Relaxed structures from a DFT study of these cases:
- interstitial Cl in Al2Sc (Fd-3m)
- Cl on Sc's site in Al2Sc (Fd-3m)
- off-center Cl on Al's site in Al2Sc (Fd-3m)

They can include metastable forms and reference structures, such as a clean host or a free molecule. Learned potentials proposed many of the starting structures, and made any amorphous part.

A periodic cell (Al128ClSc64), relaxed in r2SCAN:
193
Lattice="0 -15.1148 0 -15.1148 0 0 0 0 -15.1148" pbc="T T T"
Al -12.563 -12.563 -14.553
Al -10.11 -10.11 -14.553
Al -6.627 -14.158 -14.169
Al -4.732 -12.275 -14.167
Al -2.826 -10.397 -14.167
Al -0.93 -8.514 -14.169
Al -14.158 -6.627 -14.169
Al -6.554 -6.554 -14.202
Al -12.275 -4.732 -14.167
Al -4.708 -4.708 -14.167
Al -10.397 -2.826 -14.167
Al -2.849 -2.849 -14.167
Al -1.003 -1.003 -14.202
Al -8.514 -0.93 -14.169
Al -14.297 -14.297 -14.106
Al -8.375 -8.375 -14.106
Sc -9.489 -13.183 -13.195
Sc -1.929 -13.246 -13.221
Sc -13.183 -9.489 -13.195
Sc -5.629 -9.426 -13.221
Sc -1.877 -5.68 -13.224
Sc -9.426 -5.629 -13.221
Sc -13.246 -1.929 -13.221
Sc -5.68 -1.877 -13.224
Cl -11.336 -11.336 -13.104
Al -12.365 -14.244 -12.283
Al -4.74 -14.169 -12.278
Al -14.244 -12.365 -12.283
Al -6.625 -12.273 -12.274
Al -0.932 -10.399 -12.274
Al -8.428 -10.307 -12.283
Al -2.817 -8.503 -12.278
Al -10.307 -8.428 -12.283
Al -12.273 -6.625 -12.274
Al -4.703 -6.601 -12.279
Al -14.169 -4.74 -12.278
Al -6.601 -4.703 -12.279
Al -0.956 -2.854 -12.279
Al -8.503 -2.817 -12.278
Al -2.854 -0.956 -12.279
Al -10.399 -0.932 -12.274
Sc -7.572 -15.1 -11.336
Sc -3.779 -11.336 -11.328
Sc -15.1 -7.572 -11.336
Sc -7.512 -7.512 -11.321
Sc -11.336 -3.779 -11.328
Sc -3.779 -3.779 -11.336
Sc -0.046 -0.046 -11.321
Sc -11.336 -11.336 -10.788
Al -10.407 -14.165 -10.37
Al -2.851 -14.174 -10.388
Al -8.507 -12.265 -10.37
Al -0.96 -12.29 -10.38
Al -14.165 -10.407 -10.37
Al -6.597 -10.382 -10.38
Al -12.265 -8.507 -10.37
Al -4.707 -8.498 -10.388
Al -10.382 -6.597 -10.38
Al -2.822 -6.615 -10.388
Al -8.498 -4.707 -10.388
Al -0.942 -4.735 -10.388
Al -14.174 -2.851 -10.388
Al -6.615 -2.822 -10.388
Al -12.29 -0.96 -10.38
Al -4.735 -0.942 -10.388
Sc -13.266 -13.266 -9.424
Sc -5.675 -13.222 -9.444
Sc -1.883 -9.45 -9.444
Sc -9.406 -9.406 -9.424
Sc -13.222 -5.675 -9.444
Sc -5.657 -5.657 -9.442
Sc -9.45 -1.883 -9.444
Sc -1.9 -1.9 -9.442
Al -8.489 -14.183 -8.498
Al -0.962 -14.184 -8.497
Al -2.842 -12.286 -8.496
Al -4.715 -10.386 -8.496
Al -14.183 -8.489 -8.498
Al -6.596 -8.488 -8.497
Al -8.488 -6.596 -8.497
Al -0.946 -6.611 -8.495
Al -10.386 -4.715 -8.496
Al -2.834 -4.724 -8.503
Al -12.286 -2.842 -8.496
Al -4.724 -2.834 -8.503
Al -14.184 -0.962 -8.497
Al -6.611 -0.946 -8.495
Al -10.35 -12.322 -8.36
Al -12.322 -10.35 -8.36
Sc -3.773 -7.555 -7.557
Sc -7.555 -3.773 -7.557
Sc -0.003 -3.784 -7.557
Sc -3.784 -0.003 -7.557
Sc -7.547 -11.328 -7.544
Sc -0.01 -11.344 -7.544
Sc -11.328 -7.547 -7.544
Sc -11.344 -0.01 -7.544
Al -14.181 -14.181 -6.615
Al -6.611 -14.172 -6.608
Al -12.291 -12.291 -6.575
Al -4.724 -12.28 -6.611
Al -10.381 -10.381 -6.575
Al -2.833 -10.392 -6.611
Al -8.491 -8.491 -6.615
Al -0.946 -8.5 -6.608
Al -14.172 -6.611 -6.608
Al -6.604 -6.604 -6.61
Al -12.28 -4.724 -6.611
Al -4.72 -4.72 -6.614
Al -10.392 -2.833 -6.611
Al -2.837 -2.837 -6.614
Al -0.954 -0.954 -6.61
Al -8.5 -0.946 -6.608
Sc -9.44 -13.232 -5.659
Sc -1.898 -13.232 -5.67
Sc -13.232 -9.44 -5.659
Sc -5.659 -9.44 -5.67
Sc -9.44 -5.659 -5.67
Sc -1.889 -5.669 -5.666
Sc -13.232 -1.898 -5.67
Sc -5.669 -1.889 -5.666
Al -12.29 -14.19 -4.73
Al -4.727 -14.173 -4.726
Al -14.19 -12.29 -4.73
Al -6.604 -12.279 -4.724
Al -8.482 -10.382 -4.73
Al -0.953 -10.393 -4.724
Al -10.382 -8.482 -4.73
Al -2.831 -8.5 -4.726
Al -12.279 -6.604 -4.724
Al -4.715 -6.607 -4.724
Al -14.173 -4.727 -4.726
Al -6.607 -4.715 -4.724
Al -8.5 -2.831 -4.726
Al -0.951 -2.843 -4.724
Al -10.393 -0.953 -4.724
Al -2.843 -0.951 -4.724
Sc -11.336 -11.336 -3.804
Sc -3.779 -11.336 -3.778
Sc -0.001 -7.557 -3.782
Sc -7.538 -7.538 -3.788
Sc -11.336 -3.779 -3.778
Sc -3.779 -3.779 -3.785
Sc -7.557 -0.001 -3.782
Sc -0.019 -0.019 -3.788
Al -10.394 -14.176 -2.848
Al -2.846 -14.175 -2.838
Al -8.496 -12.279 -2.848
Al -0.96 -12.286 -2.839
Al -14.176 -10.394 -2.848
Al -6.597 -10.387 -2.839
Al -12.279 -8.496 -2.848
Al -4.711 -8.497 -2.838
Al -10.387 -6.597 -2.839
Al -2.825 -6.616 -2.837
Al -8.497 -4.711 -2.838
Al -0.942 -4.732 -2.837
Al -14.175 -2.846 -2.838
Al -6.616 -2.825 -2.837
Al -12.286 -0.96 -2.839
Al -4.732 -0.942 -2.837
Sc -13.268 -13.268 -2.004
Sc -9.404 -9.404 -2.004
Sc -5.673 -13.222 -1.889
Sc -1.884 -9.45 -1.889
Sc -13.222 -5.673 -1.889
Sc -5.651 -5.651 -1.898
Sc -9.45 -1.884 -1.889
Sc -1.906 -1.906 -1.898
Al -8.509 -14.163 -0.951
Al -0.972 -14.193 -0.958
Al -10.394 -12.278 -1.006
Al -12.278 -10.394 -1.006
Al -14.163 -8.509 -0.951
Al -6.586 -8.479 -0.958
Al -8.479 -6.586 -0.958
Al -14.193 -0.972 -0.958
Al -2.842 -12.287 -0.944
Al -4.715 -10.385 -0.944
Al -0.936 -6.621 -0.945
Al -10.385 -4.715 -0.944
Al -2.831 -4.726 -0.948
Al -12.287 -2.842 -0.944
Al -4.726 -2.831 -0.948
Al -6.621 -0.936 -0.945
Sc -7.535 -11.325 -0.006
Sc -0.022 -11.347 -0.006
Sc -3.761 -7.552 -0.005
Sc -11.325 -7.535 -0.006
Sc -7.552 -3.761 -0.005
Sc -0.005 -3.797 -0.005
Sc -11.347 -0.022 -0.006
Sc -3.797 -0.005 -0.005

A periodic cell (Al128ClSc63), relaxed in r2SCAN:
192
Lattice="0 -15.1148 0 -15.1148 0 0 0 0 -15.1148" pbc="T T T"
Sc -11.338 -15.102 -15.102
Sc -15.102 -11.338 -15.102
Sc -7.57 -11.334 -15.102
Sc -11.334 -7.57 -15.102
Al -12.347 -12.347 -14.271
Al -10.325 -10.325 -14.271
Al -14.211 -14.211 -14.211
Al -6.627 -14.162 -14.162
Al -4.73 -12.282 -14.174
Al -2.827 -10.39 -14.174
Al -8.462 -8.462 -14.211
Al -0.93 -8.511 -14.162
Al -14.162 -6.627 -14.162
Al -6.595 -6.595 -14.189
Al -12.282 -4.73 -14.174
Al -4.718 -4.718 -14.167
Al -10.39 -2.827 -14.174
Al -2.839 -2.839 -14.167
Al -0.963 -0.963 -14.189
Al -8.511 -0.93 -14.162
Sc -1.914 -13.239 -13.239
Sc -5.643 -9.433 -13.239
Sc -1.883 -5.675 -13.225
Sc -9.433 -5.643 -13.239
Sc -13.239 -1.914 -13.239
Sc -5.675 -1.883 -13.225
Sc -9.593 -13.079 -13.079
Sc -13.079 -9.593 -13.079
Al -12.347 -14.271 -12.347
Al -4.73 -14.174 -12.282
Al -14.271 -12.347 -12.347
Al -6.62 -12.282 -12.282
Al -0.937 -10.39 -12.282
Al -8.402 -10.325 -12.347
Al -2.827 -8.498 -12.282
Al -10.325 -8.402 -12.347
Al -12.282 -6.62 -12.282
Al -4.721 -6.61 -12.282
Al -14.174 -4.73 -12.282
Al -6.61 -4.721 -12.282
Al -8.498 -2.827 -12.282
Al -0.947 -2.837 -12.282
Al -10.39 -0.937 -12.282
Al -2.837 -0.947 -12.282
Sc -15.102 -15.102 -11.338
Sc -7.57 -15.102 -11.334
Cl -11.336 -11.336 -11.336
Sc -3.779 -11.336 -11.336
Sc -15.102 -7.57 -11.334
Sc -7.57 -7.57 -11.338
Sc -11.336 -3.779 -11.336
Sc -3.779 -3.779 -11.336
Al -2.827 -14.174 -10.39
Al -0.937 -12.282 -10.39
Al -6.62 -10.39 -10.39
Al -4.73 -8.498 -10.39
Al -10.39 -6.62 -10.39
Al -2.837 -6.61 -10.39
Al -8.498 -4.73 -10.39
Al -0.947 -4.721 -10.39
Al -14.174 -2.827 -10.39
Al -6.61 -2.837 -10.39
Al -12.282 -0.937 -10.39
Al -4.721 -0.947 -10.39
Al -10.325 -14.271 -10.325
Al -8.402 -12.347 -10.325
Al -14.271 -10.325 -10.325
Al -12.347 -8.402 -10.325
Sc -13.079 -13.079 -9.593
Sc -9.593 -9.593 -9.593
Sc -5.643 -13.239 -9.433
Sc -1.914 -9.433 -9.433
Sc -5.675 -5.675 -9.447
Sc -13.239 -5.643 -9.433
Sc -9.433 -1.914 -9.433
Sc -1.883 -1.883 -9.447
Al -8.462 -14.211 -8.462
Al -0.93 -14.162 -8.511
Al -2.827 -12.282 -8.498
Al -4.73 -10.39 -8.498
Al -14.211 -8.462 -8.462
Al -6.627 -8.511 -8.511
Al -8.511 -6.627 -8.511
Al -0.963 -6.595 -8.484
Al -10.39 -4.73 -8.498
Al -2.839 -4.718 -8.505
Al -12.282 -2.827 -8.498
Al -4.718 -2.839 -8.505
Al -6.595 -0.963 -8.484
Al -14.162 -0.93 -8.511
Al -10.325 -12.347 -8.402
Al -12.347 -10.325 -8.402
Sc -11.334 -15.102 -7.57
Sc -15.102 -11.334 -7.57
Sc -7.57 -11.338 -7.57
Sc -11.338 -7.57 -7.57
Sc -3.783 -7.552 -7.552
Sc -7.552 -3.783 -7.552
Sc -0.006 -3.774 -7.552
Sc -3.774 -0.006 -7.552
Al -14.162 -14.162 -6.627
Al -6.595 -14.189 -6.595
Al -12.282 -12.282 -6.62
Al -4.721 -12.282 -6.61
Al -10.39 -10.39 -6.62
Al -2.837 -10.39 -6.61
Al -8.511 -8.511 -6.627
Al -0.963 -8.484 -6.595
Al -14.189 -6.595 -6.595
Al -6.619 -6.619 -6.619
Al -12.282 -4.721 -6.61
Al -4.724 -4.724 -6.614
Al -10.39 -2.837 -6.61
Al -2.833 -2.833 -6.614
Al -8.484 -0.963 -6.595
Al -0.938 -0.938 -6.619
Sc -1.883 -13.225 -5.675
Sc -5.675 -9.447 -5.675
Sc -9.447 -5.675 -5.675
Sc -1.901 -5.657 -5.657
Sc -13.225 -1.883 -5.675
Sc -5.657 -1.901 -5.657
Sc -9.433 -13.239 -5.643
Sc -13.239 -9.433 -5.643
Al -12.282 -14.174 -4.73
Al -4.718 -14.167 -4.718
Al -14.174 -12.282 -4.73
Al -6.61 -12.282 -4.721
Al -8.498 -10.39 -4.73
Al -0.947 -10.39 -4.721
Al -10.39 -8.498 -4.73
Al -2.839 -8.505 -4.718
Al -12.282 -6.61 -4.721
Al -4.724 -6.614 -4.724
Al -14.167 -4.718 -4.718
Al -6.614 -4.724 -4.724
Al -8.505 -2.839 -4.718
Al -0.943 -2.833 -4.724
Al -10.39 -0.947 -4.721
Al -2.833 -0.943 -4.724
Sc -11.336 -11.336 -3.779
Sc -3.779 -11.336 -3.779
Sc -7.552 -7.552 -3.783
Sc -0.006 -7.552 -3.774
Sc -11.336 -3.779 -3.779
Sc -3.779 -3.779 -3.779
Sc -7.552 -0.006 -3.774
Sc -0.006 -0.006 -3.783
Al -10.39 -14.174 -2.827
Al -2.839 -14.167 -2.839
Al -8.498 -12.282 -2.827
Al -0.947 -12.282 -2.837
Al -14.174 -10.39 -2.827
Al -6.61 -10.39 -2.837
Al -12.282 -8.498 -2.827
Al -4.718 -8.505 -2.839
Al -10.39 -6.61 -2.837
Al -2.833 -6.614 -2.833
Al -8.505 -4.718 -2.839
Al -0.943 -4.724 -2.833
Al -14.167 -2.839 -2.839
Al -6.614 -2.833 -2.833
Al -12.282 -0.947 -2.837
Al -4.724 -0.943 -2.833
Sc -13.239 -13.239 -1.914
Sc -5.675 -13.225 -1.883
Sc -9.433 -9.433 -1.914
Sc -1.883 -9.447 -1.883
Sc -13.225 -5.675 -1.883
Sc -5.657 -5.657 -1.901
Sc -9.447 -1.883 -1.883
Sc -1.901 -1.901 -1.901
Al -0.963 -14.189 -0.963
Al -6.595 -8.484 -0.963
Al -8.484 -6.595 -0.963
Al -14.189 -0.963 -0.963
Al -8.511 -14.162 -0.93
Al -10.39 -12.282 -0.937
Al -2.837 -12.282 -0.947
Al -12.282 -10.39 -0.937
Al -4.721 -10.39 -0.947
Al -14.162 -8.511 -0.93
Al -0.938 -6.619 -0.938
Al -10.39 -4.721 -0.947
Al -2.833 -4.724 -0.943
Al -12.282 -2.837 -0.947
Al -4.724 -2.833 -0.943
Al -6.619 -0.938 -0.938
Sc -3.774 -7.552 -0.006
Sc -7.552 -3.774 -0.006
Sc -0.006 -3.783 -0.006
Sc -3.783 -0.006 -0.006

A periodic cell (Al127ClSc64), relaxed in r2SCAN:
192
Lattice="0 -15.1148 0 -15.1148 0 0 0 0 -15.1148" pbc="T T T"
Sc -11.329 -7.551 -15.108
Sc -15.105 -3.79 -15.105
Cl -14.633 -13.384 -14.633
Al -6.606 -14.17 -14.176
Al -4.72 -12.276 -14.174
Al -10.357 -10.363 -14.177
Al -2.833 -10.384 -14.173
Al -8.486 -8.493 -14.161
Al -0.957 -8.45 -14.159
Al -14.163 -6.599 -14.163
Al -6.603 -6.607 -14.173
Al -12.269 -4.73 -14.163
Al -4.72 -4.719 -14.168
Al -10.381 -2.842 -14.168
Al -2.818 -2.826 -14.173
Al -0.914 -0.977 -14.156
Al -8.493 -0.949 -14.169
Al -12.167 -12.212 -14.054
Sc -1.892 -13.207 -13.258
Sc -9.435 -13.234 -13.227
Sc -13.215 -9.445 -13.215
Sc -5.661 -9.444 -13.226
Sc -9.438 -5.669 -13.221
Sc -1.886 -5.674 -13.22
Sc -13.2 -1.952 -13.2
Sc -5.664 -1.887 -13.227
Al -12.334 -14.228 -12.334
Al -4.717 -14.172 -12.288
Al -6.607 -12.282 -12.284
Al -8.485 -10.383 -12.277
Al -0.926 -10.392 -12.293
Al -10.377 -8.493 -12.272
Al -2.834 -8.504 -12.274
Al -12.274 -6.615 -12.274
Al -4.718 -6.61 -12.278
Al -14.163 -4.73 -12.269
Al -6.606 -4.724 -12.277
Al -0.948 -2.85 -12.265
Al -8.494 -2.837 -12.278
Al -10.384 -0.956 -12.274
Al -2.818 -0.942 -12.279
Al -14.054 -12.212 -12.167
Sc -11.304 -11.313 -11.304
Sc -3.774 -11.337 -11.341
Sc -15.108 -7.551 -11.329
Sc -7.549 -7.555 -11.333
Sc -11.325 -3.786 -11.325
Sc -3.778 -3.785 -11.332
Sc -7.555 -0.003 -11.341
Sc -0.008 -0.038 -11.273
Al -10.421 -14.157 -10.421
Al -2.829 -14.171 -10.399
Al -8.501 -12.286 -10.396
Al -0.948 -12.285 -10.414
Al -14.177 -10.363 -10.357
Al -6.607 -10.394 -10.391
Al -12.272 -8.493 -10.377
Al -4.723 -8.502 -10.39
Al -10.385 -6.61 -10.385
Al -2.832 -6.616 -10.386
Al -8.496 -4.724 -10.388
Al -0.943 -4.731 -10.384
Al -14.168 -2.842 -10.381
Al -6.609 -2.836 -10.392
Al -12.274 -0.956 -10.384
Al -4.722 -0.947 -10.398
Sc -5.669 -13.227 -9.454
Sc -13.227 -13.234 -9.435
Sc -9.438 -9.441 -9.438
Sc -1.891 -9.449 -9.448
Sc -13.221 -5.669 -9.438
Sc -5.666 -5.669 -9.445
Sc -9.446 -1.889 -9.446
Sc -1.893 -1.896 -9.443
Al -8.514 -14.177 -8.514
Al -0.947 -14.17 -8.501
Al -10.396 -12.286 -8.501
Al -2.836 -12.281 -8.51
Al -12.277 -10.383 -8.485
Al -4.722 -10.392 -8.504
Al -14.161 -8.493 -8.486
Al -6.612 -8.504 -8.501
Al -8.499 -6.612 -8.499
Al -0.944 -6.616 -8.498
Al -10.388 -4.724 -8.496
Al -2.835 -4.727 -8.501
Al -12.278 -2.837 -8.494
Al -4.723 -2.835 -8.504
Al -14.169 -0.949 -8.493
Al -6.616 -0.946 -8.508
Sc -7.56 -11.339 -7.56
Sc 0 -11.337 -7.552
Sc -3.78 -7.559 -7.558
Sc -7.559 -3.78 -7.559
Sc 0.001 -3.78 -7.55
Sc -11.341 -0.003 -7.555
Sc -3.784 -0.003 -7.566
Sc -11.333 -7.555 -7.549
Al -14.176 -14.17 -6.606
Al -6.63 -14.164 -6.63
Al -12.284 -12.282 -6.607
Al -4.728 -12.282 -6.622
Al -10.391 -10.394 -6.607
Al -2.837 -10.392 -6.616
Al -8.501 -8.504 -6.612
Al -0.945 -8.503 -6.612
Al -14.173 -6.607 -6.603
Al -6.612 -6.615 -6.612
Al -12.277 -4.724 -6.606
Al -4.726 -4.725 -6.615
Al -10.392 -2.836 -6.609
Al -2.836 -2.838 -6.615
Al -8.508 -0.946 -6.616
Al -0.948 -0.945 -6.61
Sc -9.454 -13.227 -5.669
Sc -1.896 -13.226 -5.68
Sc -13.226 -9.444 -5.661
Sc -5.671 -9.446 -5.671
Sc -9.445 -5.669 -5.666
Sc -1.889 -5.667 -5.669
Sc -13.227 -1.887 -5.664
Sc -5.68 -1.895 -5.68
Al -4.751 -14.186 -4.751
Al -12.288 -14.172 -4.717
Al -14.174 -12.276 -4.72
Al -6.622 -12.282 -4.728
Al -8.504 -10.392 -4.722
Al -0.95 -10.389 -4.723
Al -10.39 -8.502 -4.723
Al -2.839 -8.499 -4.729
Al -12.278 -6.61 -4.718
Al -4.726 -6.61 -4.726
Al -14.168 -4.719 -4.72
Al -6.615 -4.725 -4.726
Al -8.504 -2.835 -4.723
Al -0.944 -2.831 -4.723
Al -2.85 -0.953 -4.74
Al -10.398 -0.947 -4.722
Sc -0.003 -15.109 -3.765
Sc -11.341 -11.337 -3.774
Sc -3.791 -11.333 -3.791
Sc -7.558 -7.559 -3.78
Sc -0.001 -7.547 -3.781
Sc -11.332 -3.785 -3.778
Sc -3.786 -3.781 -3.786
Sc -7.566 -0.003 -3.784
Al -2.899 -14.147 -2.899
Al -4.74 -0.953 -2.85
Al -10.399 -14.171 -2.829
Al -8.51 -12.281 -2.836
Al -0.961 -12.29 -2.838
Al -14.173 -10.384 -2.833
Al -6.616 -10.392 -2.837
Al -12.274 -8.504 -2.834
Al -4.729 -8.499 -2.839
Al -10.386 -6.616 -2.832
Al -2.837 -6.608 -2.837
Al -8.501 -4.727 -2.835
Al -0.943 -4.722 -2.836
Al -14.173 -2.826 -2.818
Al -6.615 -2.838 -2.836
Al -12.279 -0.942 -2.818
Sc -13.258 -13.207 -1.892
Sc -5.68 -13.226 -1.896
Sc -9.448 -9.449 -1.891
Sc -1.917 -9.413 -1.917
Sc -13.22 -5.674 -1.886
Sc -5.669 -5.667 -1.889
Sc -9.443 -1.896 -1.893
Sc -1.906 -1.931 -1.906
Al -1.086 -14.348 -1.086
Al -2.838 -12.29 -0.961
Al -14.159 -8.45 -0.957
Al -8.501 -14.17 -0.947
Al -10.414 -12.285 -0.948
Al -12.293 -10.392 -0.926
Al -4.723 -10.389 -0.95
Al -6.612 -8.503 -0.945
Al -8.498 -6.616 -0.944
Al -0.945 -6.593 -0.945
Al -10.384 -4.731 -0.943
Al -2.836 -4.722 -0.943
Al -12.265 -2.85 -0.948
Al -4.723 -2.831 -0.944
Al -14.156 -0.977 -0.914
Al -6.61 -0.945 -0.948
Sc -0.053 -11.078 -0.053
Sc -3.765 -15.109 -0.003
Sc -7.552 -11.337 0
Sc -3.781 -7.547 -0.001
Sc -7.55 -3.78 0.001
Sc -11.273 -0.038 -0.008
